Relaxed structures from a DFT study of Sn on Ge's site at the I3 (T2) stacking fault on (0001) in Ge (P63/mmc)

They can include metastable forms, forms that only their symmetry keeps from distorting, and reference structures, such as a clean host or a free molecule. Many lattices were held, and may come from another functional. Learned potentials proposed many of the starting structures, and made any amorphous part.

A periodic cell with the fault and a point defect at one site (191 Ge and 1 Sn atoms), relaxed in r2SCAN:
192
Lattice="11.9986 -6.9274 0 0 13.8548 0 0 0 26.3789" pbc="T T T"
Ge 6 -3.463 0.022
Ge 10.001 -3.463 0.022
Ge 0.001 0.001 0.022
Ge 4.001 0.001 0.022
Ge 8 0 0.022
Ge 2.001 3.464 0.022
Ge 6.001 3.464 0.022
Ge 9.999 3.465 0.022
Ge 0.001 6.927 0.022
Ge 4.001 6.928 0.022
Ge 8 6.927 0.021
Ge 2.001 10.392 0.022
Ge 5.999 -3.462 2.491
Ge 10.001 -3.463 2.49
Ge 0.001 0.001 2.493
Ge 4 0.002 2.493
Ge 8 0.001 2.493
Ge 2.001 3.465 2.493
Ge 6 3.464 2.493
Ge 9.998 3.465 2.491
Ge 0.001 6.927 2.491
Ge 4 6.929 2.493
Ge 7.999 6.927 2.49
Ge 2.001 10.393 2.491
Ge 9.997 -5.772 3.319
Ge 3.999 -2.308 3.323
Ge 7.999 -2.31 3.319
Ge 1.999 1.155 3.324
Ge 5.999 1.155 3.324
Ge 10.001 1.155 3.319
Ge 0 4.618 3.323
Ge 3.999 4.619 3.324
Ge 7.998 4.618 3.323
Ge 1.998 8.084 3.319
Ge 6 8.084 3.319
Ge -0.001 11.544 3.319
Ge 3.999 -2.308 5.794
Ge 8 -2.313 5.788
Ge 1.997 1.154 5.796
Ge 6 1.154 5.796
Ge 10.003 1.155 5.787
Ge 0 4.618 5.794
Ge 3.999 4.621 5.795
Ge 7.998 4.618 5.793
Ge 11.996 4.615 5.788
Ge 1.996 8.086 5.788
Ge 6.001 8.086 5.787
Ge 9.994 8.083 5.788
Ge 6 -3.461 6.623
Ge 10 -3.464 6.623
Ge 4 0.001 6.627
Ge 8.008 -0.004 6.61
Ge 2 3.465 6.626
Ge 6 3.465 6.626
Ge 9.998 3.463 6.623
Ge 0.002 6.928 6.623
Ge 4 6.938 6.61
Ge 7.997 6.928 6.623
Ge 11.991 6.924 6.61
Ge 1.999 10.394 6.624
Ge 6.001 -3.462 9.097
Ge 9.998 -3.466 9.098
Ge 3.998 -0.002 9.102
Ge 8.013 -0.008 9.076
Ge 1.997 3.465 9.101
Ge 6 3.464 9.102
Ge 9.997 3.461 9.098
Ge 0.002 6.929 9.097
Ge 3.999 6.944 9.077
Ge 7.996 6.928 9.097
Ge 11.984 6.919 9.077
Ge 1.996 10.393 9.098
Ge 8 -2.311 9.925
Ge 11.995 -2.308 9.926
Ge 1.977 1.142 9.9
Ge 6.018 1.142 9.9
Ge 10 1.152 9.925
Ge 3.997 4.641 9.9
Ge 7.999 4.619 9.926
Ge 11.994 4.617 9.925
Ge 1.999 8.085 9.925
Ge 5.997 8.085 9.925
Ge 9.995 8.079 9.924
Ge 3.998 11.543 9.926
Ge 1.894 1.093 12.338
Ge 6.105 1.093 12.338
Ge 3.999 4.741 12.337
Ge 3.999 -2.304 12.38
Ge 8.016 -2.326 12.379
Ge 10.022 1.148 12.379
Ge 0.004 4.615 12.38
Ge 7.994 4.615 12.38
Ge 11.981 4.602 12.379
Ge 1.995 8.105 12.379
Ge 6.005 8.105 12.379
Ge 9.976 8.074 12.378
Ge 7.999 -4.619 13.21
Ge 11.962 -4.625 13.206
Ge 6.021 -1.183 13.206
Ge 10.003 -1.158 13.207
Sn 3.999 2.309 13.217
Ge 8.034 2.302 13.206
Ge 1.986 5.806 13.206
Ge 6.011 5.806 13.206
Ge 9.992 5.769 13.207
Ge -0.001 9.236 13.21
Ge 3.999 9.242 13.208
Ge 1.976 12.672 13.206
Ge 7.999 -4.619 15.687
Ge 1.998 -1.154 15.686
Ge 6.001 -1.154 15.686
Ge 9.999 -1.156 15.685
Ge 0 2.306 15.686
Ge 7.999 2.306 15.686
Ge 2.001 5.773 15.686
Ge 5.997 5.773 15.686
Ge 9.998 5.772 15.685
Ge 0 9.236 15.688
Ge 3.999 9.236 15.685
Ge 4 2.309 15.822
Ge 10 -5.774 16.515
Ge 4 -2.309 16.512
Ge 8 -2.309 16.515
Ge 1.984 1.145 16.547
Ge 6.016 1.145 16.548
Ge 10 1.153 16.515
Ge 0.001 4.618 16.512
Ge 4 4.637 16.548
Ge 7.999 4.617 16.512
Ge 2.001 8.082 16.515
Ge 5.999 8.082 16.515
Ge 0 11.546 16.515
Ge 3.999 -2.31 18.966
Ge 8 -2.31 18.969
Ge 1.986 1.146 18.991
Ge 6.012 1.145 18.992
Ge 9.999 1.152 18.969
Ge 0 4.617 18.966
Ge 3.999 4.633 18.992
Ge 7.998 4.616 18.966
Ge 11.996 4.617 18.969
Ge 2 8.082 18.969
Ge 5.998 8.082 18.969
Ge 9.998 8.079 18.968
Ge 6.001 -3.463 19.794
Ge 10 -3.466 19.794
Ge 4 -0.002 19.798
Ge 8.01 -0.007 19.81
Ge 1.999 3.464 19.798
Ge 6 3.463 19.799
Ge 9.998 3.462 19.794
Ge 0.002 6.927 19.794
Ge 4 6.938 19.81
Ge 7.998 6.926 19.794
Ge 11.989 6.921 19.81
Ge 1.999 10.392 19.794
Ge 6.001 -3.463 22.269
Ge 10.001 -3.464 22.268
Ge 4.001 -0.001 22.271
Ge 8.006 -0.003 22.279
Ge 2 3.464 22.271
Ge 6.002 3.464 22.271
Ge 10 3.463 22.268
Ge 0.003 6.927 22.269
Ge 4.001 6.933 22.279
Ge 8 6.927 22.268
Ge 11.996 6.925 22.279
Ge 2.001 10.392 22.268
Ge 9.997 -5.773 23.102
Ge 4 -2.31 23.1
Ge 8.001 -2.312 23.103
Ge 2 1.154 23.1
Ge 6.001 1.153 23.1
Ge 10.002 1.155 23.103
Ge 0 4.618 23.1
Ge 4 4.619 23.1
Ge 8 4.618 23.1
Ge 1.998 8.084 23.103
Ge 6.002 8.084 23.102
Ge 0 11.543 23.102
Ge 9.998 -5.772 25.572
Ge 4 -2.309 25.57
Ge 7.999 -2.31 25.572
Ge 2 1.155 25.571
Ge 6 1.155 25.571
Ge 10 1.155 25.572
Ge 0 4.618 25.57
Ge 4 4.618 25.571
Ge 7.999 4.618 25.57
Ge 1.999 8.083 25.572
Ge 6 8.083 25.572
Ge 0 11.545 25.572

A periodic cell with the fault and a point defect at one site (191 Ge and 1 Sn atoms), relaxed in r2SCAN:
192
Lattice="11.9986 -6.9274 0 0 13.8548 0 0 0 26.3789" pbc="T T T"
Ge 6.002 -3.464 0.02
Ge 10 -3.463 0.018
Ge 0.002 0 0.021
Ge 4.001 0 0.021
Ge 8.001 0 0.02
Ge 2.001 3.464 0.021
Ge 6.001 3.464 0.018
Ge 10 3.464 0.02
Ge 0.002 6.928 0.02
Ge 4.001 6.928 0.02
Ge 8 6.927 0.02
Ge 2.001 10.391 0.018
Ge 6.002 -3.465 2.49
Ge 9.998 -3.462 2.487
Ge 0.001 0 2.492
Ge 4.001 0 2.492
Ge 8.002 0 2.49
Ge 2.001 3.464 2.492
Ge 6.003 3.465 2.487
Ge 9.999 3.463 2.49
Ge 0.001 6.929 2.49
Ge 4.001 6.929 2.49
Ge 7.999 6.927 2.49
Ge 2.001 10.389 2.487
Ge 9.996 -5.771 3.316
Ge 7.999 -2.309 3.322
Ge 11.996 -2.308 3.315
Ge 2 1.154 3.325
Ge 6.003 1.156 3.315
Ge 9.999 1.154 3.322
Ge 4.003 4.619 3.315
Ge 8 4.618 3.322
Ge 2 8.081 3.322
Ge 6 8.081 3.323
Ge 0.001 11.542 3.316
Ge 4 11.542 3.315
Ge 7.999 -2.31 5.793
Ge 11.993 -2.305 5.783
Ge 2 1.154 5.797
Ge 6.006 1.156 5.783
Ge 9.999 1.154 5.794
Ge 4.005 4.623 5.783
Ge 7.999 4.618 5.793
Ge 11.997 4.611 5.784
Ge 2 8.082 5.793
Ge 5.999 8.082 5.794
Ge 9.993 8.084 5.784
Ge 4.001 11.539 5.783
Ge 6.001 -3.464 6.624
Ge 10.001 -3.464 6.623
Ge 4.013 -0.007 6.602
Ge 8.001 0 6.624
Ge 2.001 3.479 6.602
Ge 6 3.464 6.622
Ge 9.999 3.464 6.624
Ge 0.001 6.928 6.624
Ge 4 6.928 6.624
Ge 7.999 6.927 6.624
Ge 11.988 6.921 6.603
Ge 2.001 10.392 6.623
Ge 5.997 -3.464 9.099
Ge 9.995 -3.462 9.098
Ge 4.015 -0.01 9.068
Ge 7.997 0.001 9.099
Ge 1.999 3.482 9.068
Ge 6.002 3.465 9.098
Ge 10.001 3.464 9.099
Ge -0.001 6.925 9.099
Ge 4 6.925 9.099
Ge 8 6.929 9.099
Ge 11.982 6.918 9.068
Ge 2 10.387 9.098
Ge 1.999 1.154 9.798
Ge 9.998 -5.771 9.927
Ge 7.995 -2.308 9.929
Ge 11.995 -2.312 9.928
Ge 5.997 1.157 9.928
Ge 9.998 1.154 9.925
Ge 4.001 4.615 9.928
Ge 8.001 4.619 9.928
Ge 1.998 8.078 9.928
Ge 5.998 8.081 9.925
Ge 0.002 11.544 9.927
Ge 3.995 11.544 9.928
Ge 7.994 -2.307 12.383
Ge 11.978 -2.281 12.384
Sn 2 1.154 12.382
Ge 6.035 1.159 12.384
Ge 9.999 1.154 12.377
Ge 4.021 4.646 12.384
Ge 8.005 4.621 12.383
Ge 11.985 4.586 12.383
Ge 2 8.076 12.383
Ge 5.999 8.082 12.377
Ge 9.964 8.086 12.384
Ge 4.014 11.514 12.384
Ge 5.995 -1.152 13.213
Ge 9.983 -1.138 13.209
Ge 8.022 2.314 13.209
Ge 11.991 2.286 13.209
Ge 2 5.768 13.213
Ge 6.015 5.789 13.209
Ge 10.003 5.775 13.213
Ge 4.005 9.214 13.209
Ge 7.975 9.241 13.209
Ge 11.89 -4.557 13.256
Ge 4.107 2.371 13.256
Ge 1.999 12.575 13.256
Ge 11.977 -4.607 15.717
Ge 5.997 -1.154 15.692
Ge 9.996 -1.153 15.687
Ge 4.02 2.321 15.717
Ge 8.003 2.309 15.687
Ge 2 5.77 15.691
Ge 6.002 5.775 15.687
Ge 10 5.773 15.691
Ge -0.001 9.232 15.687
Ge 4.001 9.232 15.687
Ge 7.995 9.237 15.688
Ge 2 12.675 15.717
Ge 7.999 -2.309 16.516
Ge 11.996 -2.299 16.529
Ge 2 1.154 16.497
Ge 6.011 1.152 16.529
Ge 10 1.154 16.518
Ge 4.003 4.629 16.529
Ge 8 4.618 16.515
Ge 11.992 4.61 16.529
Ge 2 8.081 16.516
Ge 6 8.082 16.519
Ge 9.989 8.079 16.529
Ge 4.008 11.537 16.529
Ge 7.999 -2.31 18.969
Ge 2 1.154 18.955
Ge 6.005 1.151 18.978
Ge 9.999 1.153 18.97
Ge -0.001 4.623 18.977
Ge 4 4.624 18.977
Ge 7.998 4.617 18.968
Ge 11.993 4.614 18.977
Ge 1.999 8.081 18.969
Ge 5.999 8.081 18.971
Ge 9.993 8.078 18.977
Ge 4.004 11.541 18.978
Ge 6.004 -3.466 19.801
Ge 9.999 -3.464 19.796
Ge 0.002 0 19.792
Ge 3.999 0 19.792
Ge 8.003 -0.003 19.801
Ge 2 3.462 19.792
Ge 6 3.464 19.797
Ge 9.995 3.461 19.8
Ge 0.001 6.931 19.801
Ge 4 6.931 19.801
Ge 7.996 6.924 19.801
Ge 2 10.39 19.797
Ge 6.003 -3.464 22.273
Ge 10 -3.463 22.269
Ge 0.003 0.001 22.266
Ge 4.001 0.001 22.267
Ge 8.002 -0.001 22.272
Ge 2.002 3.463 22.266
Ge 6.002 3.464 22.27
Ge 9.999 3.463 22.272
Ge 0.002 6.929 22.272
Ge 4.001 6.929 22.272
Ge 7.999 6.926 22.272
Ge 2.002 10.391 22.27
Ge 10 -5.774 23.098
Ge 4.001 -2.309 23.098
Ge 8.001 -2.31 23.101
Ge 2.001 1.154 23.099
Ge 6 1.153 23.098
Ge 10 1.154 23.102
Ge 0.002 4.618 23.098
Ge 4 4.618 23.098
Ge 8 4.617 23.101
Ge 2.001 8.082 23.101
Ge 6 8.081 23.102
Ge 0.001 11.546 23.098
Ge 10 -5.774 25.569
Ge 4.001 -2.309 25.569
Ge 8 -2.309 25.57
Ge 2.001 1.154 25.57
Ge 6 1.154 25.569
Ge 10 1.154 25.57
Ge 0.001 4.618 25.569
Ge 4 4.618 25.569
Ge 8 4.618 25.569
Ge 2 8.082 25.57
Ge 6 8.082 25.571
Ge 0 11.546 25.569

A periodic cell with the fault and a point defect at one site (191 Ge and 1 Sn atoms), relaxed in r2SCAN:
192
Lattice="11.9986 -6.9274 0 0 13.8548 0 0 0 26.3789" pbc="T T T"
Ge 6 -3.464 0.018
Ge 9.998 -3.464 0.016
Ge 0.001 0 0.023
Ge 3.999 0 0.023
Ge 7.999 -0.001 0.018
Ge 2 3.462 0.023
Ge 6 3.464 0.016
Ge 9.998 3.463 0.018
Ge 0.001 6.928 0.018
Ge 3.999 6.928 0.018
Ge 7.998 6.926 0.018
Ge 1.999 10.39 0.016
Ge 6.003 -3.465 2.487
Ge 9.997 -3.463 2.484
Ge 0.002 0 2.495
Ge 4 0 2.494
Ge 8.002 -0.002 2.487
Ge 2.001 3.462 2.495
Ge 6.003 3.465 2.484
Ge 9.997 3.462 2.487
Ge 0.001 6.93 2.487
Ge 4 6.93 2.487
Ge 7.998 6.926 2.487
Ge 2.001 10.387 2.484
Ge 9.994 -5.772 3.312
Ge 7.999 -2.31 3.321
Ge 11.995 -2.307 3.312
Ge 2 1.153 3.335
Ge 6.004 1.156 3.312
Ge 9.999 1.154 3.32
Ge 4.004 4.62 3.312
Ge 7.999 4.618 3.321
Ge 1.999 8.081 3.321
Ge 5.999 8.081 3.319
Ge -0.001 11.54 3.312
Ge 4 11.539 3.312
Ge 8.001 -2.31 5.793
Ge 11.992 -2.302 5.78
Ge 2.002 1.154 5.812
Ge 6.011 1.157 5.78
Ge 10 1.154 5.79
Ge 4.008 4.626 5.78
Ge 7.999 4.618 5.793
Ge 11.996 4.607 5.78
Ge 2 8.082 5.793
Ge 6 8.081 5.79
Ge 9.99 8.084 5.78
Ge 4.003 11.534 5.78
Ge 6.003 -3.466 6.625
Ge 10.002 -3.465 6.622
Ge 4.023 -0.012 6.597
Ge 8.005 -0.001 6.625
Ge 2.002 3.487 6.597
Ge 6 3.463 6.622
Ge 9.998 3.461 6.625
Ge 0 6.93 6.625
Ge 4.002 6.931 6.625
Ge 7.997 6.927 6.625
Ge 11.981 6.916 6.597
Ge 2.001 10.393 6.622
Ge 10.004 -3.466 9.097
Ge 4.111 -0.063 9.055
Ge 8.023 -0.006 9.1
Ge 11.993 0.021 9.1
Ge 9.984 3.447 9.1
Ge 5.996 3.462 9.097
Ge 2.002 3.589 9.055
Ge 7.978 6.922 9.1
Ge 11.893 6.865 9.055
Ge 4.007 6.95 9.1
Ge 2.001 10.396 9.097
Ge 6.017 10.375 9.1
Ge 8.005 -2.313 9.927
Ge 11.985 -2.278 9.927
Sn 2.002 1.154 9.927
Ge 6.036 1.151 9.927
Ge 9.999 1.154 9.933
Ge 7.994 4.615 9.927
Ge 11.978 4.589 9.927
Ge 4.015 4.651 9.927
Ge 2 8.087 9.927
Ge 6 8.082 9.932
Ge 9.965 8.078 9.926
Ge 4.02 11.516 9.927
Ge 10.002 -5.775 12.382
Ge 4.004 -2.306 12.383
Ge 8.004 -2.311 12.381
Ge 6.001 1.152 12.382
Ge 10 1.155 12.385
Ge 0.005 4.62 12.383
Ge 3.998 4.62 12.383
Ge 7.998 4.618 12.381
Ge 2.001 8.087 12.381
Ge 6.001 8.083 12.384
Ge 0 11.549 12.382
Ge 2.002 1.155 12.511
Ge 8.002 -4.62 13.21
Ge 11.984 -4.609 13.242
Ge 6.004 -1.156 13.211
Ge 10.002 -1.155 13.211
Ge 4.018 2.32 13.243
Ge 7.999 2.308 13.211
Ge 2.001 5.777 13.211
Ge 5.998 5.773 13.211
Ge 9.997 5.771 13.212
Ge 0 9.239 13.211
Ge 4.001 9.239 13.21
Ge 2.001 12.681 13.242
Ge 7.999 -4.618 15.688
Ge 11.988 -4.611 15.711
Ge 6 -1.154 15.689
Ge 9.999 -1.154 15.688
Ge 4.012 2.316 15.711
Ge 8 2.31 15.688
Ge 2 5.773 15.689
Ge 6 5.774 15.688
Ge 9.999 5.773 15.69
Ge 0 9.237 15.688
Ge 4 9.236 15.688
Ge 2 12.687 15.711
Ge 4.006 -2.313 16.524
Ge 8.001 -2.309 16.515
Ge 2.002 1.155 16.514
Ge 6.007 1.153 16.525
Ge 10 1.155 16.515
Ge 0 4.626 16.525
Ge 4.002 4.626 16.525
Ge 8 4.619 16.515
Ge 11.995 4.615 16.525
Ge 2.001 8.083 16.515
Ge 6.001 8.083 16.514
Ge 9.994 8.08 16.525
Ge 4.002 -2.311 18.974
Ge 7.999 -2.31 18.968
Ge 1.999 1.154 18.966
Ge 6.001 1.152 18.974
Ge 9.998 1.154 18.968
Ge -0.001 4.622 18.974
Ge 3.998 4.622 18.974
Ge 7.997 4.617 18.968
Ge 11.994 4.616 18.974
Ge 1.999 8.082 18.968
Ge 5.998 8.082 18.967
Ge 9.995 8.079 18.974
Ge 6.002 -3.465 19.797
Ge 9.999 -3.464 19.795
Ge 0 0 19.795
Ge 3.999 0 19.795
Ge 8.001 -0.002 19.797
Ge 1.999 3.464 19.795
Ge 5.999 3.463 19.796
Ge 9.996 3.462 19.797
Ge 0 6.93 19.798
Ge 3.999 6.931 19.797
Ge 7.996 6.926 19.797
Ge 2 10.392 19.795
Ge 6 -3.464 22.269
Ge 9.999 -3.464 22.268
Ge 0 0 22.268
Ge 3.999 0 22.268
Ge 8 -0.001 22.269
Ge 2 3.463 22.268
Ge 5.998 3.463 22.269
Ge 9.997 3.463 22.269
Ge 0 6.929 22.27
Ge 3.999 6.929 22.269
Ge 7.998 6.927 22.269
Ge 2 10.392 22.268
Ge 3.999 -2.309 23.098
Ge 7.999 -2.31 23.097
Ge 1.999 1.154 23.099
Ge 5.998 1.153 23.098
Ge 9.998 1.154 23.099
Ge -0.001 4.618 23.098
Ge 3.998 4.618 23.098
Ge 7.997 4.617 23.098
Ge 11.997 4.618 23.098
Ge 1.999 8.083 23.097
Ge 5.998 8.082 23.099
Ge 9.998 8.081 23.098
Ge 3.999 -2.309 25.568
Ge 7.998 -2.31 25.566
Ge 1.999 1.154 25.57
Ge 5.998 1.153 25.569
Ge 9.998 1.154 25.568
Ge 0 4.617 25.569
Ge 3.998 4.617 25.569
Ge 7.998 4.617 25.566
Ge 11.997 4.618 25.569
Ge 1.999 8.081 25.566
Ge 5.998 8.081 25.568
Ge 9.998 8.08 25.569

A periodic cell with the fault and a point defect at one site (191 Ge and 1 Sn atoms), relaxed in r2SCAN:
192
Lattice="11.9986 -6.9274 0 0 13.8548 0 0 0 26.3789" pbc="T T T"
Ge 6 -3.463 0.02
Ge 10 -3.46 0.013
Ge 0.001 0 0.021
Ge 4.003 -0.001 0.013
Ge 8 0.001 0.02
Ge 2.001 3.468 0.013
Ge 6 3.464 0.02
Ge 9.997 3.463 0.013
Ge 0.001 6.928 0.02
Ge 4 6.928 0.02
Ge 7.997 6.926 0.013
Ge 2.004 10.39 0.013
Ge 5.999 -3.463 2.492
Ge 9.998 -3.457 2.482
Ge 0.001 0 2.493
Ge 4.007 -0.002 2.481
Ge 8 0.001 2.491
Ge 2.002 3.471 2.481
Ge 6.001 3.465 2.492
Ge 9.995 3.459 2.481
Ge 0.001 6.926 2.492
Ge 4.001 6.928 2.491
Ge 7.993 6.926 2.481
Ge 2.006 10.387 2.481
Ge 9.987 -5.766 3.299
Ge 3.998 -2.308 3.322
Ge 7.998 -2.308 3.322
Ge 2.012 1.161 3.299
Ge 6.001 1.155 3.322
Ge 9.999 1.153 3.322
Ge 0 4.616 3.322
Ge 4.001 4.619 3.322
Ge 8.001 4.619 3.322
Ge 2 8.08 3.322
Ge 5.998 8.082 3.322
Ge 0 11.532 3.299
Ge 9.983 -5.764 5.762
Ge 3.999 -2.309 5.796
Ge 7.999 -2.309 5.794
Ge 2.016 1.163 5.762
Ge 6 1.154 5.794
Ge 9.998 1.154 5.794
Ge 0 4.617 5.796
Ge 3.999 4.618 5.794
Ge 7.999 4.618 5.796
Ge 2 8.082 5.794
Ge 5.999 8.081 5.794
Ge 0 11.527 5.761
Ge 0.001 0 6.496
Ge 6.001 -3.463 6.626
Ge 9.999 -3.464 6.626
Ge 4 0.002 6.626
Ge 8 0 6.627
Ge 2.002 3.463 6.626
Ge 6 3.464 6.626
Ge 10.002 3.464 6.626
Ge 0.001 6.928 6.626
Ge 4.001 6.928 6.627
Ge 8.001 6.929 6.626
Ge 1.999 10.391 6.626
Ge 5.995 -3.461 9.101
Ge 9.977 -3.436 9.103
Sn 0 -0.001 9.098
Ge 4.036 0.005 9.103
Ge 7.999 -0.001 9.101
Ge 9.986 3.429 9.103
Ge 2.023 3.492 9.103
Ge 6.004 3.466 9.101
Ge 0 6.921 9.101
Ge 4 6.927 9.101
Ge 7.963 6.933 9.103
Ge 2.013 10.357 9.103
Ge 3.995 -2.308 9.929
Ge 7.981 -2.294 9.931
Ge 9.993 1.131 9.931
Ge 6.021 1.161 9.931
Ge 0 4.613 9.929
Ge 4.017 4.633 9.931
Ge 8.002 4.62 9.929
Ge 2.004 8.058 9.931
Ge 5.976 8.089 9.931
Ge 9.891 -5.712 9.972
Ge 2.106 1.216 9.972
Ge -0.001 11.421 9.972
Ge 9.978 -5.761 12.41
Ge 4.002 -2.31 12.383
Ge 7.997 -2.308 12.385
Ge 2.021 1.167 12.41
Ge 6.002 1.157 12.385
Ge 10 1.151 12.385
Ge 0.001 4.621 12.383
Ge 4.003 4.619 12.385
Ge 7.998 4.617 12.382
Ge 2 8.079 12.385
Ge 5.998 8.084 12.385
Ge 0.001 11.522 12.41
Ge 7.984 -4.61 13.234
Ge 2.002 -1.156 13.207
Ge 5.999 -1.152 13.212
Ge 9.997 -1.157 13.212
Ge 0 2.311 13.207
Ge 4.014 2.317 13.234
Ge 8.001 2.308 13.212
Ge 2.002 5.771 13.212
Ge 6 5.775 13.212
Ge 9.997 5.772 13.208
Ge 0 9.219 13.234
Ge 3.997 9.235 13.212
Ge 7.991 -4.614 15.704
Ge 2 -1.155 15.685
Ge 5.998 -1.153 15.689
Ge 9.998 -1.157 15.689
Ge 0 2.309 15.685
Ge 4.008 2.314 15.704
Ge 8.001 2.309 15.689
Ge 2 5.771 15.689
Ge 6.001 5.775 15.689
Ge 9.999 5.773 15.685
Ge 0 9.227 15.704
Ge 3.997 9.237 15.689
Ge 9.998 -5.772 16.513
Ge 3.999 -2.308 16.515
Ge 7.998 -2.304 16.521
Ge 2.002 1.156 16.513
Ge 6.005 1.154 16.521
Ge 9.997 1.151 16.521
Ge 0.001 4.617 16.515
Ge 4.002 4.623 16.521
Ge 8.001 4.619 16.515
Ge 2.003 8.078 16.521
Ge 5.995 8.082 16.521
Ge 0.001 11.545 16.513
Ge 9.999 -5.773 18.965
Ge 3.998 -2.309 18.967
Ge 7.998 -2.307 18.971
Ge 1.999 1.154 18.965
Ge 6.001 1.153 18.971
Ge 9.996 1.153 18.971
Ge -0.001 4.617 18.967
Ge 3.999 4.62 18.971
Ge 7.999 4.618 18.967
Ge 2.001 8.08 18.971
Ge 5.996 8.081 18.971
Ge -0.001 11.546 18.965
Ge 5.999 -3.463 19.793
Ge 9.999 -3.464 19.793
Ge 0 0 19.793
Ge 4 0.001 19.793
Ge 7.999 0 19.8
Ge 2 3.463 19.793
Ge 6 3.464 19.793
Ge 10 3.464 19.793
Ge 0 6.927 19.793
Ge 4 6.927 19.8
Ge 7.999 6.928 19.792
Ge 1.999 10.391 19.793
Ge 6 -3.463 22.265
Ge 10 -3.463 22.266
Ge 0.001 0.001 22.267
Ge 4.001 0.001 22.266
Ge 8 0.001 22.27
Ge 2.001 3.464 22.266
Ge 6.001 3.464 22.265
Ge 10 3.464 22.266
Ge 0.001 6.928 22.265
Ge 4.001 6.928 22.27
Ge 8 6.929 22.266
Ge 2 10.392 22.266
Ge 9.999 -5.773 23.097
Ge 4 -2.309 23.094
Ge 7.998 -2.31 23.097
Ge 2 1.155 23.097
Ge 6 1.156 23.097
Ge 10 1.154 23.097
Ge 0 4.619 23.094
Ge 4.001 4.618 23.097
Ge 7.999 4.618 23.094
Ge 1.999 8.081 23.097
Ge 5.999 8.083 23.097
Ge 0 11.546 23.097
Ge 9.999 -5.773 25.568
Ge 4.001 -2.31 25.563
Ge 7.998 -2.308 25.567
Ge 2 1.155 25.568
Ge 6.001 1.156 25.567
Ge 9.999 1.153 25.567
Ge 0 4.62 25.563
Ge 4.001 4.619 25.567
Ge 7.997 4.617 25.563
Ge 2 8.08 25.567
Ge 5.998 8.083 25.567
Ge 0 11.545 25.568
